Triclinic Ag6Ga4Al2Se5S7 from first principles

This crystal was built from Ag3Ga2AlSe6 (I-4; itself a constructed crystal) by replacing 58.3% of the Se by S in an ordered pattern.

Structure relaxed by r2SCAN in the program VASP. Also run on that structure: the hybrid HSE06 (VASP).

Computing times, on virtual CPUs of a shared Intel Xeon server
Method | k-points | One run
r2SCAN (VASP) | 4×4×4 | 4.8 min on 16 CPUs
HSE06 (VASP) | 2×2×2 | 10 min on 16 CPUs
One run is the wall time to compute the 24-atom cell from scratch, at fixed geometry with those k-points, plus any analysis of its bands, orbitals and charges, which differs between methods.

The formation energy's elemental references include the S8 molecule.

The crystal is triclinic, P1 (No. 1), with a = 5.759 Å, b = 5.937 Å, c = 16.433 Å, α = 100.1°, β = 100.0°, γ = 90.0°. Its sites are Al (0.582, 0.082, 0.1716), (0.914, 0.418, 0.8356); Ga (0.496, 0.499, 0.9998), (0.251, 0.756, 0.4992), (0.170, 0.161, 0.3348), (0.828, 0.834, 0.6632); S (0.376, 0.914, 0.2515), (0.872, 0.319, 0.2527), (0.705, 0.256, 0.9162), (0.203, 0.658, 0.9157), (0.037, 0.592, 0.5797), (0.999, 0.958, 0.4166), (0.540, 0.004, 0.5808); Se (0.647, 0.623, 0.7489), (0.095, 0.126, 0.7503), (0.316, 0.292, 0.0870), (0.762, 0.796, 0.0840), (0.438, 0.460, 0.4158); Ag (0.996, 0.996, 0.9873), (0.773, 0.243, 0.5056), (0.316, 0.329, 0.6528), (0.687, 0.674, 0.3252), (0.076, 0.589, 0.1808), (0.422, 0.921, 0.8449).

Property | Method and value
Band gap (eV) | r2SCAN gives 1.57, HSE06 gives 2.23
Formation energy (eV/atom) | r2SCAN gives −0.674
Volume per atom (Å³) | r2SCAN gives 22.68
Harmonic-mean electron mass (m_e) | r2SCAN gives 0.172

In r2SCAN the gap is direct; the valence edge is mainly Ag d, S p and Se p; the conduction edge is mainly Ag s, S s and Ga s. PBEsol in the program VASP disagrees on the band gap, giving 0.96 eV. SOGGA typically makes a semiconductor's gap 1.2 eV too narrow. SOGGA in the program VASP disagrees on the band gap, giving 1.00 eV.

At 0 K, the machine-learned potential PET-OMat-S+D3(BJ) finds no imaginary vibration at the zone centre. Its r2SCAN energy of mixing from Ag3Ga2AlSe6 and Ag3Ga2AlS6 in the I-4 structure is +6 meV/atom.